Relaxed structures from a DFT study of interstitial H near the interface of pseudomorphic Al0.5Ga0.5N on GaN(0001)

They can include metastable forms and reference structures, such as a clean host or a free molecule. Learned potentials proposed many of the starting structures, and made any amorphous part.

A periodic cell (Al40Ga120HN160, net moment 1 μB), relaxed in r2SCAN:
321
Lattice="12.7344 0 0 0 11.0283 0 0 0 25.6158" pbc="T T T"
N 3.18 1.84 0.678
N 6.367 1.84 0.722
N 9.546 1.838 0.676
N 12.733 1.842 0.724
N 1.587 4.597 0.68
N 4.774 4.598 0.726
N 7.955 4.596 0.676
N 11.142 4.598 0.726
N 3.182 7.354 0.726
N 6.362 7.353 0.678
N 9.55 7.355 0.724
N 12.731 7.352 0.68
N 1.591 10.111 0.726
N 4.771 10.11 0.678
N 7.958 10.113 0.722
N 11.139 10.11 0.678
Ga 1.595 0.924 1.341
Ga 4.769 0.918 1.331
Ga 7.962 0.924 1.345
Ga 11.133 0.918 1.331
Ga 0.003 3.681 1.347
Ga 3.175 3.675 1.334
Ga 6.371 3.68 1.343
Ga 9.541 3.674 1.331
Ga 1.584 6.432 1.336
Ga 4.778 6.439 1.347
Ga 7.951 6.431 1.331
Ga 11.145 6.439 1.347
Ga 3.187 9.194 1.347
Ga 6.36 9.19 1.331
Ga 9.552 9.196 1.343
Ga 12.725 9.188 1.334
N 1.591 0.923 3.292
N 4.773 0.92 3.287
N 7.958 0.922 3.297
N 11.136 0.92 3.287
N 0.001 3.679 3.301
N 3.178 3.677 3.294
N 6.369 3.678 3.295
N 9.544 3.675 3.287
N 1.587 6.434 3.297
N 4.774 6.438 3.301
N 7.955 6.432 3.287
N 11.143 6.438 3.301
N 3.184 9.191 3.301
N 6.365 9.192 3.287
N 9.548 9.194 3.295
N 12.728 9.189 3.294
Ga 3.183 1.837 3.923
Ga 6.365 1.839 3.925
Ga 9.548 1.84 3.929
Ga 12.73 1.836 3.919
Ga 1.59 4.598 3.933
Ga 4.776 4.594 3.917
Ga 7.957 4.597 3.928
Ga 11.135 4.594 3.917
Ga -0.001 7.354 3.933
Ga 3.18 7.353 3.929
Ga 6.369 7.357 3.923
Ga 9.544 7.356 3.92
Ga 1.588 10.113 3.917
Ga 4.779 10.113 3.923
Ga 7.956 10.112 3.926
Ga 11.136 10.113 3.924
N 3.183 1.833 5.878
N 6.366 1.84 5.883
N 9.546 1.84 5.885
N 12.729 1.833 5.877
N 1.589 4.598 5.902
N 4.779 4.593 5.873
N 7.957 4.598 5.885
N 11.132 4.593 5.873
N -0.001 7.353 5.902
N 3.179 7.353 5.9
N 6.37 7.358 5.878
N 9.542 7.357 5.877
N 1.589 10.117 5.873
N 4.78 10.114 5.878
N 7.956 10.112 5.884
N 11.133 10.114 5.879
Ga 1.589 0.924 6.515
Ga 4.778 0.921 6.516
Ga 7.956 0.92 6.52
Ga 11.135 0.921 6.516
Ga 3.196 3.668 6.496
Ga 6.369 3.675 6.517
Ga 9.544 3.676 6.518
Ga 12.716 3.668 6.496
Ga 1.589 6.435 6.525
Ga 4.788 6.428 6.495
Ga 7.957 6.435 6.516
Ga 11.123 6.428 6.496
Ga 3.183 9.209 6.495
Ga 6.367 9.193 6.517
Ga 9.545 9.192 6.518
Ga 12.729 9.209 6.496
N 1.589 0.925 8.478
N 4.781 0.922 8.475
N 7.956 0.92 8.481
N 11.133 0.922 8.475
N 3.206 3.658 8.452
N 6.368 3.676 8.479
N 9.545 3.677 8.477
N 12.707 3.658 8.455
N 4.801 6.423 8.454
N 7.957 6.432 8.475
N 11.112 6.423 8.455
N 3.187 9.224 8.454
N 6.367 9.19 8.477
N 9.547 9.19 8.48
N 12.726 9.223 8.453
N 1.59 6.435 8.559
Ga 1.59 4.505 9.022
Ga 3.261 7.4 9.022
Ga 12.653 7.401 9.022
Ga 3.191 1.827 9.112
Ga 6.368 1.841 9.116
Ga 9.545 1.842 9.113
Ga 12.722 1.826 9.114
Ga 4.78 4.591 9.109
Ga 7.958 4.597 9.113
Ga 11.131 4.591 9.11
Ga 6.38 7.356 9.112
Ga 9.534 7.354 9.115
Ga 1.588 10.118 9.108
Ga 4.787 10.122 9.112
Ga 7.955 10.112 9.116
Ga 11.128 10.122 9.113
N 1.591 4.551 11.012
Ga 1.589 6.435 10.993
N 3.22 7.377 11.014
N 12.693 7.379 11.013
N 3.183 1.841 11.072
N 6.362 1.839 11.078
N 9.549 1.842 11.072
N 12.727 1.839 11.077
N 4.767 4.596 11.073
N 7.958 4.598 11.072
N 11.139 4.597 11.073
N 6.366 7.354 11.072
N 9.546 7.351 11.078
N 1.585 10.107 11.072
N 4.774 10.113 11.071
N 7.953 10.109 11.078
N 11.142 10.112 11.072
Ga 1.59 0.924 11.705
Ga 4.773 0.92 11.716
Ga 7.957 0.921 11.705
Ga 11.134 0.92 11.716
Ga 3.187 3.674 11.716
Ga 6.368 3.677 11.705
Ga 9.543 3.675 11.716
Ga 12.724 3.676 11.707
Ga 4.78 6.43 11.704
Ga 7.954 6.432 11.716
Ga 11.135 6.43 11.707
Ga 3.181 9.202 11.704
Ga 6.363 9.191 11.716
Ga 9.547 9.193 11.706
Ga 12.73 9.199 11.717
H 1.592 6.435 12.91
N 1.621 0.935 13.662
N 4.742 0.903 13.686
N 7.988 0.94 13.661
N 11.108 0.903 13.686
N 0.035 3.698 13.663
N 3.145 3.66 13.687
N 6.394 3.699 13.661
N 9.52 3.662 13.686
N 7.925 6.416 13.686
N 4.801 6.455 13.66
N 11.177 6.456 13.663
N 3.213 9.206 13.66
N 6.332 9.173 13.686
N 9.58 9.21 13.662
N 12.699 9.169 13.687
N 1.56 6.418 13.923
Al 3.183 1.833 14.269
Ga 6.367 1.842 14.279
Al 9.547 1.841 14.268
Ga 12.73 1.834 14.282
Al 1.59 4.538 14.331
Ga 4.775 4.596 14.286
Al 7.957 4.596 14.268
Ga 11.141 4.597 14.286
Ga 3.238 7.386 14.341
Al 6.37 7.354 14.268
Ga 9.543 7.356 14.281
Al 12.681 7.383 14.331
Ga 1.59 10.111 14.286
Al 4.777 10.115 14.268
Ga 7.957 10.113 14.279
Al 11.134 10.115 14.269
N 3.148 1.82 16.164
N 9.514 1.821 16.163
N 0.025 1.856 16.241
N 6.393 1.857 16.239
N 1.555 4.565 16.204
N 4.8 4.615 16.244
N 7.922 4.577 16.163
N 11.17 4.614 16.245
N 6.329 7.333 16.164
N 12.687 7.341 16.204
N 9.576 7.37 16.241
N 1.618 10.127 16.244
N 4.737 10.091 16.164
N 7.985 10.127 16.239
N 11.106 10.092 16.164
N 3.219 7.376 16.277
Al 1.593 0.924 16.809
Ga 4.766 0.915 16.811
Al 7.96 0.923 16.804
Ga 11.128 0.916 16.811
Ga 3.181 3.665 16.829
Al 6.37 3.679 16.806
Ga 9.537 3.672 16.811
Al 12.728 3.673 16.825
Ga 1.579 6.429 16.833
Al 4.785 6.435 16.824
Ga 7.947 6.429 16.811
Al 11.134 6.434 16.825
Al 3.187 9.203 16.824
Ga 6.356 9.187 16.81
Al 9.55 9.194 16.806
Ga 12.72 9.198 16.829
N 1.623 0.942 18.701
N 7.99 0.94 18.697
N 0.028 3.696 18.711
N 6.399 3.698 18.698
N 4.81 6.453 18.71
N 11.171 6.453 18.711
N 3.215 9.216 18.71
N 9.583 9.211 18.698
N 4.74 0.902 18.769
N 11.106 0.901 18.769
N 3.151 3.657 18.78
N 9.514 3.658 18.769
N 1.556 6.416 18.782
N 7.923 6.416 18.769
N 6.331 9.172 18.768
N 12.699 9.177 18.78
Ga 0.003 1.841 19.345
Al 3.177 1.834 19.344
Ga 6.372 1.844 19.339
Al 9.542 1.837 19.338
Al 1.583 4.591 19.346
Ga 4.783 4.599 19.348
Al 7.951 4.594 19.339
Ga 11.143 4.599 19.348
Ga 3.19 7.359 19.347
Al 6.361 7.352 19.343
Ga 9.552 7.359 19.344
Al 12.724 7.352 19.345
Ga 1.596 10.118 19.348
Al 4.77 10.11 19.343
Ga 7.963 10.115 19.338
Al 11.132 10.109 19.343
N 3.145 1.818 21.232
N 9.512 1.819 21.227
N 1.553 4.575 21.233
N 7.92 4.576 21.228
N 6.329 7.334 21.231
N 12.695 7.333 21.233
N 4.738 10.091 21.231
N 11.102 10.091 21.231
N 0.028 1.856 21.302
N 6.395 1.858 21.297
N 4.804 4.614 21.303
N 11.17 4.614 21.304
N 3.212 7.372 21.303
N 9.578 7.372 21.301
N 1.62 10.13 21.304
N 7.987 10.129 21.297
Al 1.593 0.923 21.873
Ga 4.764 0.915 21.869
Al 7.96 0.923 21.867
Ga 11.129 0.915 21.869
Al 0.001 3.68 21.872
Ga 3.172 3.672 21.871
Al 6.369 3.68 21.87
Ga 9.537 3.672 21.869
Ga 1.58 6.429 21.871
Al 4.777 6.438 21.871
Ga 7.947 6.429 21.869
Al 11.143 6.437 21.871
Al 3.186 9.195 21.872
Ga 6.356 9.187 21.869
Al 9.551 9.195 21.87
Ga 12.721 9.187 21.871
N 1.625 0.942 23.764
N 4.739 0.901 23.824
N 7.992 0.942 23.758
N 11.105 0.901 23.824
N 0.033 3.699 23.763
N 3.146 3.658 23.826
N 6.4 3.699 23.761
N 9.513 3.658 23.824
N 1.555 6.415 23.826
N 7.922 6.415 23.824
N 4.809 6.456 23.763
N 11.176 6.456 23.763
N 3.217 9.213 23.763
N 6.33 9.172 23.824
N 9.584 9.213 23.761
N 12.697 9.172 23.826
Ga 0.002 1.843 24.391
Al 3.179 1.838 24.399
Ga 6.37 1.842 24.39
Al 9.544 1.838 24.398
Al 1.586 4.595 24.4
Ga 4.778 4.6 24.392
Al 7.953 4.595 24.398
Ga 11.145 4.6 24.392
Ga 3.186 7.357 24.392
Al 6.362 7.352 24.399
Ga 9.553 7.357 24.391
Al 12.729 7.352 24.4
Ga 1.594 10.113 24.392
Al 4.77 10.109 24.399
Ga 7.961 10.115 24.39
Al 11.137 10.109 24.399

A periodic cell (Al40Ga120HN160, charge +1), relaxed in HSE06:
321
Lattice="12.7344 0 0 0 11.0283 0 0 0 25.6158" pbc="T T T"
N 0.005 1.84 0.733
N 3.185 1.837 0.683
N 6.372 1.84 0.733
N 9.552 1.839 0.689
N 1.592 4.594 0.686
N 4.781 4.596 0.73
N 7.961 4.594 0.689
N 11.147 4.596 0.733
N 0 7.351 0.686
N 3.188 7.354 0.727
N 6.369 7.351 0.686
N 9.556 7.352 0.733
N 1.597 10.111 0.728
N 4.776 10.108 0.683
N 7.963 10.112 0.731
N 11.144 10.11 0.686
Ga 1.601 0.921 1.344
Ga 4.772 0.916 1.33
Ga 7.967 0.923 1.348
Ga 11.14 0.917 1.334
Ga 0.008 3.68 1.348
Ga 3.182 3.673 1.33
Ga 6.375 3.68 1.348
Ga 9.549 3.674 1.337
Ga 1.591 6.431 1.33
Ga 4.782 6.437 1.344
Ga 7.956 6.43 1.334
Ga 11.151 6.436 1.348
Ga -0.001 9.188 1.33
Ga 3.191 9.193 1.345
Ga 6.364 9.188 1.33
Ga 9.559 9.194 1.342
N 1.599 0.919 3.301
N 4.774 0.917 3.293
N 7.966 0.921 3.309
N 11.142 0.919 3.301
N 0.004 3.679 3.309
N 3.185 3.674 3.292
N 6.373 3.679 3.309
N 9.552 3.676 3.306
N 1.595 6.434 3.292
N 4.778 6.436 3.301
N 7.959 6.431 3.301
N 11.149 6.433 3.309
N 0.003 9.191 3.293
N 3.188 9.192 3.303
N 6.367 9.19 3.293
N 9.556 9.192 3.299
Ga 0.006 1.836 3.917
Ga 3.188 1.839 3.927
Ga 6.365 1.836 3.917
Ga 9.555 1.84 3.934
Ga 1.6 4.599 3.923
Ga 4.774 4.598 3.919
Ga 7.963 4.596 3.934
Ga 11.144 4.595 3.93
Ga 0.009 7.355 3.923
Ga 3.186 7.354 3.925
Ga 6.366 7.355 3.923
Ga 9.553 7.355 3.917
Ga 1.596 10.109 3.924
Ga 4.778 10.11 3.928
Ga 7.96 10.105 3.919
Ga 11.148 10.106 3.922
N 0.01 1.835 5.878
N 3.187 1.84 5.889
N 6.363 1.835 5.879
N 9.554 1.841 5.912
N 1.601 4.599 5.883
N 4.773 4.599 5.881
N 7.965 4.595 5.912
N 11.143 4.594 5.91
N 0.011 7.356 5.883
N 3.187 7.353 5.889
N 6.364 7.356 5.883
N 9.553 7.359 5.879
N 1.597 10.11 5.887
N 4.777 10.11 5.889
N 7.96 10.103 5.882
N 11.148 10.103 5.883
Ga 1.6 0.917 6.517
Ga 4.774 0.917 6.517
Ga 7.946 0.909 6.495
Ga 11.162 0.909 6.495
Ga 0.02 3.669 6.494
Ga 3.187 3.676 6.515
Ga 6.353 3.669 6.495
Ga 9.554 3.677 6.526
Ga 1.598 6.435 6.517
Ga 4.775 6.434 6.517
Ga 7.959 6.452 6.495
Ga 11.149 6.452 6.494
Ga 0.009 9.191 6.515
Ga 3.186 9.19 6.519
Ga 6.365 9.191 6.515
Ga 9.553 9.194 6.514
N 1.598 0.918 8.481
N 4.775 0.919 8.479
N 7.937 0.9 8.458
N 11.17 0.9 8.455
N 0.032 3.665 8.456
N 3.187 3.674 8.477
N 6.342 3.666 8.458
N 1.596 6.432 8.479
N 4.777 6.432 8.482
N 7.956 6.465 8.456
N 11.152 6.466 8.457
N 0.011 9.193 8.477
N 3.186 9.19 8.483
N 6.363 9.192 8.477
N 9.553 9.195 8.48
N 9.554 3.677 8.576
Ga 9.555 1.74 9.021
Ga 7.878 4.646 9.021
Ga 11.232 4.646 9.02
Ga 0.011 1.833 9.109
Ga 3.188 1.838 9.113
Ga 6.36 1.833 9.11
Ga 1.612 4.598 9.112
Ga 4.763 4.596 9.116
Ga 0.018 7.365 9.112
Ga 3.186 7.354 9.116
Ga 6.357 7.365 9.113
Ga 9.553 7.36 9.109
Ga 1.599 10.111 9.116
Ga 4.774 10.112 9.113
Ga 7.951 10.095 9.114
Ga 11.156 10.096 9.112
N 9.556 1.798 11.012
Ga 9.556 3.677 10.957
N 7.929 4.618 11.013
N 11.183 4.617 11.013
N 3.189 1.84 11.072
N 6.372 1.839 11.073
N 12.731 1.839 11.072
N 1.596 4.596 11.071
N 4.779 4.593 11.077
N 9.551 7.348 11.072
N 0.004 7.354 11.071
N 3.184 7.351 11.077
N 6.374 7.353 11.072
N 1.592 10.109 11.077
N 4.781 10.112 11.072
N 7.96 10.11 11.077
N 11.147 10.112 11.071
Ga 1.599 0.919 11.706
Ga 4.774 0.917 11.718
Ga 7.956 0.919 11.708
Ga 11.151 0.916 11.718
Ga 0.012 3.672 11.705
Ga 3.185 3.674 11.718
Ga 6.367 3.672 11.709
Ga 1.594 6.433 11.718
Ga 4.779 6.435 11.707
Ga 7.961 6.44 11.719
Ga 11.146 6.444 11.705
Ga 0.003 9.19 11.718
Ga 3.188 9.192 11.707
Ga 6.365 9.19 11.718
Ga 9.555 9.193 11.706
H 9.539 3.671 12.909
N 1.622 0.94 13.66
N 4.751 0.905 13.684
N 7.998 0.939 13.661
N 11.109 0.903 13.684
N 0.028 3.696 13.658
N 3.156 3.658 13.683
N 6.407 3.697 13.661
N 1.563 6.415 13.684
N 7.93 6.411 13.685
N 11.175 6.446 13.658
N 4.809 6.451 13.661
N 3.217 9.21 13.66
N 6.339 9.174 13.683
N 9.584 9.204 13.66
N 12.707 9.173 13.683
N 9.523 3.659 13.915
Ga 0.006 1.839 14.291
Al 3.185 1.837 14.271
Ga 6.372 1.84 14.291
Al 9.552 1.779 14.335
Al 1.598 4.595 14.271
Ga 4.774 4.598 14.286
Al 7.91 4.624 14.336
Ga 11.2 4.627 14.344
Al 0.005 7.356 14.271
Ga 3.188 7.356 14.284
Al 6.363 7.356 14.272
Ga 9.556 7.353 14.291
Ga 1.598 10.112 14.284
Al 4.776 10.11 14.271
Ga 7.961 10.104 14.287
Al 11.146 10.102 14.272
N 3.153 1.819 16.164
N 9.521 1.808 16.206
N 0.029 1.856 16.244
N 6.4 1.856 16.245
N 1.56 4.575 16.164
N 4.806 4.61 16.241
N 7.918 4.582 16.206
N 6.337 7.334 16.165
N 12.702 7.333 16.164
N 3.214 7.368 16.239
N 9.582 7.368 16.244
N 1.622 10.126 16.239
N 4.745 10.091 16.164
N 7.989 10.126 16.241
N 11.113 10.09 16.165
N 11.181 4.617 16.276
Al 1.601 0.922 16.81
Ga 4.766 0.913 16.816
Al 7.959 0.916 16.83
Ga 11.144 0.906 16.834
Al 0.015 3.677 16.828
Ga 3.175 3.67 16.815
Al 6.365 3.676 16.829
Ga 9.543 3.67 16.838
Ga 1.585 6.428 16.815
Al 4.782 6.436 16.81
Ga 7.949 6.439 16.834
Al 11.152 6.445 16.828
Al 3.191 9.193 16.808
Ga 6.357 9.185 16.816
Al 9.559 9.195 16.813
Ga 12.729 9.184 16.815
N 1.628 0.939 18.701
N 7.991 0.937 18.715
N 0.039 3.694 18.713
N 6.4 3.694 18.715
N 4.812 6.452 18.701
N 11.178 6.457 18.714
N 3.22 9.21 18.7
N 9.587 9.211 18.704
N 4.745 0.9 18.77
N 11.116 0.899 18.782
N 3.154 3.658 18.771
N 9.521 3.658 18.785
N 1.562 6.414 18.77
N 7.929 6.419 18.783
N 6.337 9.172 18.771
N 12.705 9.172 18.77
Al 3.18 1.835 19.343
Al 1.59 4.593 19.347
Ga 4.783 4.601 19.349
Al -0.001 7.35 19.347
Ga 3.194 7.357 19.343
Al 6.361 7.35 19.348
Ga 1.603 10.114 19.343
Al 4.771 10.106 19.342
Al 11.14 10.103 19.349
Ga 0.014 1.841 19.353
Ga 6.374 1.841 19.353
Al 9.547 1.832 19.351
Al 7.953 4.593 19.351
Ga 11.155 4.601 19.352
Ga 9.562 7.361 19.354
Ga 7.968 10.111 19.35
N 3.151 1.818 21.233
N 9.518 1.817 21.239
N 1.56 4.576 21.236
N 7.926 4.575 21.239
N 6.334 7.333 21.236
N 12.703 7.332 21.236
N 4.743 10.089 21.232
N 11.11 10.088 21.237
N 0.034 1.856 21.308
N 6.399 1.855 21.308
N 4.807 4.614 21.305
N 11.176 4.613 21.308
N 3.216 7.37 21.301
N 9.584 7.371 21.309
N 1.625 10.127 21.302
N 7.992 10.126 21.307
Al 1.6 0.922 21.874
Ga 4.767 0.913 21.873
Al 7.966 0.922 21.876
Ga 11.135 0.913 21.875
Al 0.009 3.68 21.876
Ga 3.176 3.67 21.873
Al 6.374 3.68 21.876
Ga 9.543 3.671 21.875
Ga 1.585 6.428 21.873
Al 4.782 6.437 21.874
Ga 7.95 6.428 21.875
Al 11.151 6.437 21.876
Al 3.191 9.194 21.871
Ga 6.358 9.185 21.873
Al 9.559 9.194 21.878
Ga 12.728 9.185 21.873
N 1.63 0.94 23.767
N 4.744 0.9 23.83
N 7.997 0.94 23.77
N 11.112 0.9 23.832
N 0.038 3.697 23.77
N 3.152 3.657 23.83
N 6.405 3.697 23.77
N 9.52 3.657 23.832
N 1.561 6.414 23.829
N 7.928 6.414 23.832
N 4.813 6.454 23.768
N 11.181 6.454 23.77
N 3.222 9.211 23.765
N 6.336 9.171 23.83
N 9.589 9.211 23.771
N 12.704 9.171 23.83
Ga 0.009 1.842 24.395
Al 3.183 1.836 24.401
Ga 6.375 1.842 24.395
Al 9.55 1.837 24.404
Al 1.591 4.594 24.402
Ga 4.784 4.599 24.393
Al 7.958 4.593 24.404
Ga 11.151 4.598 24.395
Al -0.001 7.351 24.402
Ga 3.192 7.356 24.391
Al 6.366 7.35 24.402
Ga 9.559 7.355 24.395
Ga 1.601 10.113 24.392
Al 4.774 10.107 24.401
Ga 7.966 10.113 24.394
Al 11.143 10.108 24.403

A periodic cell (Al40Ga120HN160, charge +1), relaxed in HSE06:
321
Lattice="12.7344 0 0 0 11.0283 0 0 0 25.6158" pbc="T T T"
N 3.177 1.841 0.679
N 6.365 1.843 0.722
N 9.544 1.84 0.678
N 12.732 1.842 0.724
N 1.585 4.597 0.68
N 4.773 4.599 0.724
N 7.952 4.597 0.678
N 11.14 4.599 0.724
N 3.182 7.357 0.724
N 6.361 7.355 0.678
N 9.548 7.356 0.723
N 12.728 7.354 0.68
N 1.589 10.114 0.725
N 4.769 10.112 0.679
N 7.957 10.114 0.722
N 11.136 10.111 0.679
Ga 1.592 0.925 1.347
Ga 4.766 0.92 1.333
Ga 7.96 0.925 1.346
Ga 11.133 0.919 1.333
Ga 0 3.682 1.347
Ga 3.174 3.676 1.335
Ga 6.368 3.682 1.347
Ga 9.541 3.676 1.333
Ga 1.583 6.434 1.334
Ga 4.777 6.439 1.347
Ga 7.95 6.433 1.333
Ga 11.143 6.439 1.347
Ga 3.185 9.197 1.347
Ga 6.358 9.191 1.333
Ga 9.551 9.196 1.346
Ga 12.725 9.191 1.334
N 1.59 0.923 3.301
N 4.77 0.921 3.292
N 7.957 0.923 3.3
N 11.137 0.92 3.292
N 3.178 3.678 3.293
N 6.365 3.68 3.3
N 9.545 3.678 3.292
N 12.732 3.68 3.301
N 1.586 6.435 3.293
N 4.774 6.437 3.301
N 7.954 6.435 3.292
N 11.141 6.437 3.301
N 3.182 9.194 3.301
N 6.362 9.192 3.292
N 9.549 9.194 3.3
N 12.729 9.191 3.293
Ga 3.181 1.841 3.93
Ga 6.363 1.84 3.926
Ga 9.548 1.841 3.929
Ga 12.729 1.84 3.927
Ga 1.589 4.598 3.93
Ga 4.771 4.597 3.927
Ga 7.957 4.598 3.929
Ga 11.138 4.597 3.926
Ga 3.179 7.354 3.927
Ga 6.365 7.356 3.929
Ga 9.546 7.354 3.926
Ga 12.732 7.355 3.93
Ga 1.587 10.111 3.926
Ga 4.773 10.112 3.929
Ga 7.955 10.111 3.926
Ga 11.14 10.112 3.929
N 3.181 1.84 5.889
N 6.364 1.84 5.886
N 9.548 1.84 5.888
N 12.731 1.84 5.887
N 1.589 4.597 5.89
N 4.772 4.597 5.887
N 7.957 4.597 5.888
N 11.139 4.597 5.887
N 3.18 7.354 5.887
N 6.365 7.354 5.888
N 9.547 7.354 5.886
N 12.732 7.354 5.889
N 1.588 10.111 5.886
N 4.773 10.111 5.888
N 7.956 10.111 5.886
N 11.14 10.111 5.888
Ga 1.588 0.92 6.515
Ga 4.774 0.921 6.516
Ga 7.956 0.92 6.516
Ga 11.139 0.92 6.516
Ga 3.181 3.678 6.517
Ga 6.365 3.677 6.515
Ga 9.548 3.678 6.516
Ga 12.731 3.678 6.517
Ga 1.589 6.435 6.517
Ga 4.773 6.435 6.515
Ga 7.957 6.435 6.516
Ga 11.139 6.435 6.515
Ga 3.18 9.192 6.515
Ga 6.365 9.192 6.516
Ga 9.547 9.192 6.516
Ga 12.731 9.193 6.516
N 1.589 0.919 8.478
N 4.774 0.92 8.476
N 7.956 0.92 8.479
N 11.139 0.919 8.476
N 3.182 3.677 8.479
N 6.366 3.677 8.478
N 9.548 3.677 8.476
N 12.731 3.677 8.482
N 1.59 6.435 8.48
N 4.774 6.435 8.478
N 7.957 6.435 8.477
N 11.139 6.435 8.479
N 3.181 9.192 8.479
N 6.365 9.192 8.477
N 9.548 9.191 8.479
N 12.732 9.192 8.477
Ga 3.183 1.836 9.099
Ga 6.364 1.838 9.105
Ga 9.549 1.839 9.103
Ga 12.73 1.835 9.102
Ga 1.59 4.596 9.101
Ga 4.775 4.597 9.101
Ga 7.958 4.597 9.103
Ga 11.137 4.596 9.103
Ga 3.182 7.354 9.102
Ga 6.368 7.355 9.103
Ga 9.547 7.353 9.107
Ga 12.731 7.355 9.101
Ga 1.588 10.109 9.105
Ga 4.775 10.111 9.103
Ga 7.956 10.11 9.107
Ga 11.14 10.11 9.103
N 3.184 1.835 11.062
N 6.363 1.838 11.071
N 9.55 1.84 11.066
N 12.728 1.832 11.067
N 1.593 4.595 11.072
N 4.776 4.597 11.068
N 7.96 4.598 11.065
N 11.135 4.595 11.069
N 3.183 7.354 11.068
N 6.37 7.355 11.065
N 9.548 7.351 11.072
N 12.733 7.356 11.065
N 1.587 10.108 11.071
N 4.777 10.111 11.065
N 7.955 10.108 11.071
N 11.142 10.11 11.066
Ga 1.59 0.919 11.687
Ga 4.774 0.917 11.699
Ga 7.958 0.919 11.691
Ga 11.134 0.916 11.7
Ga 3.191 3.669 11.676
Ga 6.371 3.677 11.688
Ga 9.544 3.674 11.699
Ga 12.725 3.67 11.672
Ga 1.589 6.441 11.684
Ga 4.779 6.438 11.686
Ga 7.956 6.433 11.702
Ga 11.142 6.435 11.691
Ga 3.185 9.195 11.688
Ga 6.365 9.19 11.702
Ga 9.549 9.191 11.692
Ga 12.729 9.192 11.7
N 0.027 3.686 13.637
N 6.398 3.696 13.65
N 4.807 6.454 13.65
N 1.619 0.937 13.651
N 4.742 0.903 13.675
N 7.986 0.937 13.651
N 11.108 0.9 13.675
N 3.17 3.651 13.662
N 9.518 3.658 13.675
N 1.566 6.414 13.665
N 7.929 6.417 13.675
N 11.177 6.448 13.657
N 3.213 9.21 13.65
N 6.335 9.175 13.675
N 9.579 9.206 13.651
N 12.704 9.174 13.676
Al 1.612 4.576 14.126
Al 3.181 1.832 14.238
Ga 4.787 4.603 14.246
Al 7.957 4.598 14.249
Al 0.001 7.358 14.241
Al 4.776 10.111 14.248
Al 11.136 10.107 14.249
Ga 6.369 1.841 14.261
Al 9.544 1.836 14.251
Ga 12.729 1.832 14.257
Ga 11.136 4.59 14.254
Ga 3.19 7.359 14.252
Al 6.37 7.356 14.25
Ga 9.553 7.354 14.265
Ga 1.593 10.111 14.262
Ga 7.96 10.111 14.265
H 0.59 5.196 15.828
N 3.128 1.842 16.145
N 1.422 4.638 16.087
N 7.92 4.583 16.149
N 4.744 10.107 16.148
N 11.103 10.081 16.149
N 0.013 1.827 16.226
N 9.511 1.821 16.151
N 6.387 1.865 16.225
N 4.786 4.625 16.218
N 11.175 4.604 16.229
N 6.337 7.34 16.15
N 12.718 7.322 16.155
N 3.236 7.394 16.222
N 9.583 7.366 16.227
N 1.62 10.126 16.226
N 7.985 10.129 16.226
Al 1.583 0.914 16.797
Ga 4.771 0.917 16.797
Al 7.956 0.924 16.792
Ga 11.109 0.894 16.8
Ga 3.261 3.63 16.828
Al 12.656 3.586 16.848
Al 6.377 3.684 16.791
Ga 9.524 3.67 16.797
Ga 7.951 6.434 16.799
Al 11.14 6.438 16.804
Al 4.793 6.454 16.797
Al 3.2 9.222 16.795
Ga 6.359 9.192 16.798
Al 9.548 9.19 16.794
Ga 12.716 9.197 16.798
Ga 1.637 6.574 16.876
N 1.617 0.94 18.687
N 7.984 0.944 18.685
N 0.024 3.688 18.704
N 3.131 3.672 18.739
N 6.388 3.704 18.682
N 4.805 6.46 18.687
N 11.175 6.454 18.692
N 3.215 9.216 18.687
N 9.579 9.211 18.686
N 4.732 0.912 18.751
N 11.102 0.9 18.757
N 9.511 3.661 18.754
N 1.564 6.428 18.78
N 7.923 6.419 18.755
N 6.329 9.179 18.755
N 12.698 9.173 18.754
Al 3.165 1.831 19.335
Ga 6.37 1.849 19.331
Al 9.535 1.837 19.331
Al 1.569 4.598 19.34
Ga 4.785 4.615 19.34
Al 7.946 4.598 19.33
Ga 11.133 4.605 19.344
Al 6.362 7.358 19.332
Ga 9.552 7.362 19.335
Al 12.714 7.359 19.346
Ga 1.595 10.114 19.336
Al 4.767 10.115 19.332
Ga 7.962 10.119 19.331
Al 11.127 10.106 19.333
Ga 12.732 1.827 19.351
Ga 3.208 7.375 19.358
N 3.141 1.826 21.217
N 9.51 1.821 21.219
N 1.55 4.58 21.22
N 7.917 4.579 21.218
N 6.327 7.337 21.219
N 12.694 7.336 21.227
N 4.735 10.096 21.219
N 11.103 10.091 21.221
N 0.024 1.856 21.297
N 6.391 1.861 21.286
N 4.796 4.617 21.288
N 11.166 4.616 21.293
N 3.212 7.377 21.301
N 9.576 7.373 21.29
N 1.617 10.131 21.29
N 7.984 10.131 21.288
Al 1.592 0.925 21.87
Ga 4.76 0.919 21.865
Al 7.958 0.926 21.864
Ga 11.122 0.914 21.869
Ga 3.166 3.675 21.871
Al 6.367 3.683 21.865
Ga 9.531 3.672 21.867
Al 12.732 3.682 21.87
Ga 1.576 6.433 21.872
Al 4.779 6.442 21.872
Ga 7.943 6.431 21.865
Al 11.141 6.44 21.87
Al 3.185 9.203 21.872
Ga 6.352 9.19 21.864
Al 9.55 9.197 21.866
Ga 12.718 9.19 21.87
N 1.623 0.943 23.758
N 4.736 0.904 23.817
N 7.988 0.944 23.755
N 11.103 0.903 23.82
N 0.03 3.7 23.758
N 3.144 3.661 23.82
N 6.396 3.701 23.755
N 9.511 3.66 23.819
N 1.554 6.417 23.821
N 7.92 6.417 23.818
N 4.807 6.457 23.759
N 11.173 6.457 23.759
N 3.214 9.216 23.76
N 6.328 9.175 23.817
N 9.581 9.214 23.756
N 12.696 9.175 23.821
Ga 0 1.844 24.392
Al 3.175 1.84 24.401
Ga 6.368 1.845 24.39
Al 9.541 1.839 24.399
Al 1.583 4.597 24.402
Ga 4.777 4.602 24.393
Al 7.95 4.597 24.398
Ga 11.142 4.602 24.392
Ga 3.185 7.36 24.392
Al 6.36 7.354 24.399
Ga 9.551 7.359 24.391
Al 12.725 7.354 24.401
Ga 1.593 10.117 24.393
Al 4.768 10.112 24.399
Ga 7.96 10.117 24.389
Al 11.133 10.11 24.4
